Relaxed crystal structures

H2TeO4 (Pc), relaxed in r2SCAN+rVV10:
{"group": "Pc", "cell": {"a": 6.025, "b": 4.855, "c": 5.223, "beta": 119.33}, "sites": [["Te", "2a", 0, 0.2494, 0], ["O", "2a", 0.8854, 0.4402, 0.2348], ["O", "2a", 0.1132, 0.0645, 0.7597], ["O", "2a", 0.3407, 0.3892, 0.1961], ["O", "2a", 0.6625, 0.1101, 0.7648], ["H", "2a", 0.3916, 0.449, 0.3971], ["H", "2a", 0.6054, 0.0132, 0.8868]]}

AlH3TeO6 (P1), relaxed in r2SCAN+rVV10:
{"group": "P1", "cell": {"a": 5.137, "b": 5.144, "c": 4.905, "alpha": 101.31, "beta": 68.37, "gamma": 120.1}, "sites": [["Te", "1a", 0, 0, 0], ["Al", "1a", 0.3295, 0.6659, 0.0074], ["O", "1a", 0.1992, 0.3399, 0.249], ["O", "1a", 0.5785, 0.9567, 0.2448], ["O", "1a", 0.9602, 0.7127, 0.2442], ["O", "1a", 0.1273, 0.3338, 0.7876], ["O", "1a", 0.7341, 0.7121, 0.7877], ["O", "1a", 0.3591, 0.9452, 0.79], ["H", "1a", 0.1633, 0.3237, 0.4665], ["H", "1a", 0.5064, 0.9731, 0.4713], ["H", "1a", 0.8573, 0.7069, 0.471]]}

LiH5TeO6 (P1), relaxed in r2SCAN+rVV10:
{"group": "P1", "cell": {"a": 5.371, "b": 5.626, "c": 5.362, "alpha": 53.81, "beta": 56.24, "gamma": 58.08}, "sites": [["Te", "1a", 0, 0, 0], ["Li", "1a", 0.5293, 0.52, 0.458], ["O", "1a", 0.3765, 0.1206, 0.7703], ["O", "1a", 0.7698, 0.3951, 0.0476], ["O", "1a", 0.073, 0.7929, 0.4115], ["O", "1a", 0.2498, 0.6162, 0.9477], ["O", "1a", 0.9539, 0.2206, 0.569], ["O", "1a", 0.6353, 0.9129, 0.1837], ["H", "1a", 0.4715, 0.0386, 0.9354], ["H", "1a", 0.8883, 0.5389, -0.1496], ["H", "1a", 0.024, 0.9561, 0.4682], ["H", "1a", 0.4563, 0.5465, 0.963], ["H", "1a", 1.1178, 0.3166, 0.3775]]}

LiH5TeO6 (P1), relaxed in r2SCAN+rVV10:
{"group": "P1", "cell": {"a": 5.205, "b": 5.027, "c": 4.575, "alpha": 87.96, "beta": 96.33, "gamma": 117.11}, "sites": [["Te", "1a", 0, 0, 0], ["Li", "1a", 0.2907, 0.6047, 0.5492], ["O", "1a", 0.3075, 0.2936, 0.2712], ["O", "1a", 0.7009, -0.0055, 0.2247], ["O", "1a", 0.0104, 0.6891, 0.2647], ["O", "1a", 0.3012, 0.9674, 0.8066], ["O", "1a", 0.967, 0.2696, 0.7362], ["O", "1a", 0.7004, 0.6646, 0.7556], ["H", "1a", 0.3346, 0.1788, 0.439], ["H", "1a", 0.7974, 0.1135, 0.4118], ["H", "1a", 0.8585, 0.6483, 0.3931], ["H", "1a", 0.4582, 0.9994, 0.9675], ["H", "1a", 0.7274, 0.4898, 0.8183]]}

LiH5TeO6 (P1), no spin, relaxed in r2SCAN+rVV10:
{"group": "P1", "cell": {"a": 4.796, "b": 5.191, "c": 4.925, "alpha": 98.68, "beta": 88.36, "gamma": 115.69}, "sites": [["Te", "1a", 0, 0, 0], ["Li", "1a", 0.3515, 0.725, 0.4147], ["O", "1a", 0.3475, 0.3441, 0.2], ["O", "1a", 0.7305, 0.0507, 0.2918], ["O", "1a", 0.0592, 0.7244, 0.1527], ["O", "1a", 0.2754, 0.0043, 0.702], ["O", "1a", -0.0896, 0.2664, 0.8247], ["O", "1a", 0.6499, 0.709, 0.7715], ["H", "1a", 0.4958, 0.283, 0.268], ["H", "1a", 0.8533, 0.1478, 0.4652], ["H", "1a", 0.4909, 0.1054, 0.7764], ["H", "1a", -0.0237, 0.4641, 0.9552], ["H", "1a", 0.5314, 0.5629, 0.8859]]}

LiH5TeO6 (P1), relaxed in PBE:
{"group": "P1", "cell": {"a": 5.298, "b": 5.635, "c": 5.701, "alpha": 120.09, "beta": 81.92, "gamma": 121.83}, "sites": [["Te", "1a", 0, 0, 0], ["Li", "1a", 0.5089, 0.7322, 0.5923], ["O", "1a", 0.3829, 0.4201, 0.1835], ["O", "1a", 0.1903, 0.8328, 0.6702], ["O", "1a", -0.0967, 0.1484, 0.7963], ["O", "1a", 0.1449, 0.844, 0.1626], ["O", "1a", 0.8008, 0.1552, 0.3056], ["O", "1a", 0.6299, 0.6111, 0.8296], ["H", "1a", 0.4789, 0.4918, 0.0417], ["H", "1a", 0.1776, -0.0957, 0.5485], ["H", "1a", -0.032, 0.3789, 0.9139], ["H", "1a", 0.3685, 0.9673, 0.1917], ["H", "1a", 0.9266, 0.3898, 0.4418]]}

MgH4TeO6 (P1), relaxed in r2SCAN+rVV10:
{"group": "P1", "cell": {"a": 5.497, "b": 5.299, "c": 5.718, "alpha": 53.36, "beta": 56.26, "gamma": 53.15}, "sites": [["Te", "1a", 0, 0, 0], ["Mg", "1a", 0.5052, 0.5385, 0.4626], ["O", "1a", 0.3944, 0.0901, 0.7491], ["O", "1a", 0.7979, 0.4216, 0.0608], ["O", "1a", 0.1254, 0.7243, 0.3491], ["O", "1a", 0.2411, 0.598, 0.8872], ["O", "1a", 0.9114, 0.2736, 0.6109], ["O", "1a", 0.6149, 0.96, 0.1888], ["H", "1a", 0.5684, 0.8698, 0.8151], ["H", "1a", 0.9726, 0.4901, -0.0182], ["H", "1a", 0.3599, 0.376, 1.0326], ["H", "1a", 0.008, 0.4479, 0.4978]]}

CuH4TeO6 (C2), relaxed in PBE:
{"group": "C2", "cell": {"a": 7.331, "b": 6.798, "c": 5.898, "beta": 111.37}, "sites": [["Cu", "2a", 0, 0, 0], ["H", "4c", 0.0791, 0.6932, 0.2981], ["H", "4c", 0.1436, 0.3763, 0.3224], ["Te", "2b", 0, 0.0122, 0.5], ["O", "4c", 0.0028, 0.1878, 0.753], ["O", "4c", 0.0187, 0.8077, 0.7553], ["O", "4c", 0.2111, 0.5067, 0.3816]]}

LiH5TeO6 (P1), relaxed in r2SCAN+rVV10:
{"group": "P1", "cell": {"a": 4.796, "b": 6.628, "c": 5.567, "alpha": 54.58, "beta": 61.24, "gamma": 53.24}, "sites": [["Te", "1a", 0, 0, 0], ["Li", "1a", 0.9506, 0.6414, 0.7777], ["O", "1a", 0.4695, -0.0157, 0.7672], ["O", "1a", 0.858, 0.3193, 0.0619], ["O", "1a", 0.1949, 0.7539, 0.363], ["O", "1a", 0.1588, 0.6685, 0.9676], ["O", "1a", 0.7929, 0.2248, 0.6718], ["O", "1a", 0.5615, 0.9798, 0.2648], ["H", "1a", 0.5501, 0.1112, 0.7413], ["H", "1a", 0.8941, 0.2608, 0.2568], ["H", "1a", 0.3761, 0.7953, 0.3397], ["H", "1a", 0.5103, 0.0002, 1.4467], ["H", "1a", 1.3796, 0.5238, 0.0416]]}

LiH5TeO6 (P1), no spin, relaxed in r2SCAN+rVV10:
{"group": "P1", "cell": {"a": 5.953, "b": 5.449, "c": 6.037, "alpha": 52.52, "beta": 47.43, "gamma": 56.85}, "sites": [["Te", "1a", 0, 0, 0], ["Li", "1a", 0.7546, 0.8808, 0.7644], ["O", "1a", 0.3553, 0.1808, 0.7578], ["O", "1a", 0.7072, 0.3964, 0.0682], ["O", "1a", -0.0123, 0.7859, 0.3865], ["O", "1a", 0.3088, 0.6478, 0.8524], ["O", "1a", 1.0067, 0.1919, 0.6045], ["O", "1a", 0.6642, 0.8467, 0.1724], ["H", "1a", 0.2896, 0.3343, 0.8383], ["H", "1a", 0.5796, 0.353, 0.3022], ["H", "1a", 0.4419, 0.5295, 0.9467], ["H", "1a", 0.9991, 0.4244, 0.507], ["H", "1a", 0.5322, 0.7788, 0.4104]]}

LiH5TeO6 (P1), relaxed in r2SCAN+rVV10:
{"group": "P1", "cell": {"a": 5.458, "b": 5.412, "c": 5.131, "alpha": 92.75, "beta": 63.59, "gamma": 117.96}, "sites": [["Te", "1a", 0, 0, 0], ["Li", "1a", 0.3604, 0.5093, 0.3765], ["O", "1a", 0.0849, 0.1758, 0.3022], ["O", "1a", 0.5612, 0.9252, 0.2266], ["O", "1a", 0.8314, 0.6169, 0.2256], ["O", "1a", 0.425, 0.0624, 0.7794], ["O", "1a", 0.1398, 0.374, 0.8014], ["O", "1a", 0.9029, 0.8215, 0.7181], ["H", "1a", -0.0047, 0.0193, 0.4923], ["H", "1a", 0.5305, 1.0005, 0.4108], ["H", "1a", 0.8525, 0.6296, 0.4066], ["H", "1a", 0.5019, 0.0493, 0.9149], ["H", "1a", 0.0417, 0.4677, 0.9477]]}

LiH5TeO6 (P1), no spin, relaxed in r2SCAN+rVV10:
{"group": "P1", "cell": {"a": 4.796, "b": 6.63, "c": 5.567, "alpha": 54.58, "beta": 61.23, "gamma": 53.22}, "sites": [["Te", "1a", 0, 0, 0], ["Li", "1a", 0.951, 0.641, 0.7779], ["O", "1a", 0.4697, 0.9842, 0.7672], ["O", "1a", 0.858, 0.3191, 0.0621], ["O", "1a", 0.195, 0.7539, 0.363], ["O", "1a", 0.159, 0.6685, 0.9677], ["O", "1a", 0.7927, 0.2249, 0.6718], ["O", "1a", 0.5615, 0.9799, 0.2648], ["H", "1a", 0.5502, 0.1111, 0.7412], ["H", "1a", 0.8942, 0.2606, 0.257], ["H", "1a", 0.3759, 0.7956, 0.3398], ["H", "1a", 0.5102, 1.0001, 0.4468], ["H", "1a", 0.3801, 0.5239, 0.0414]]}
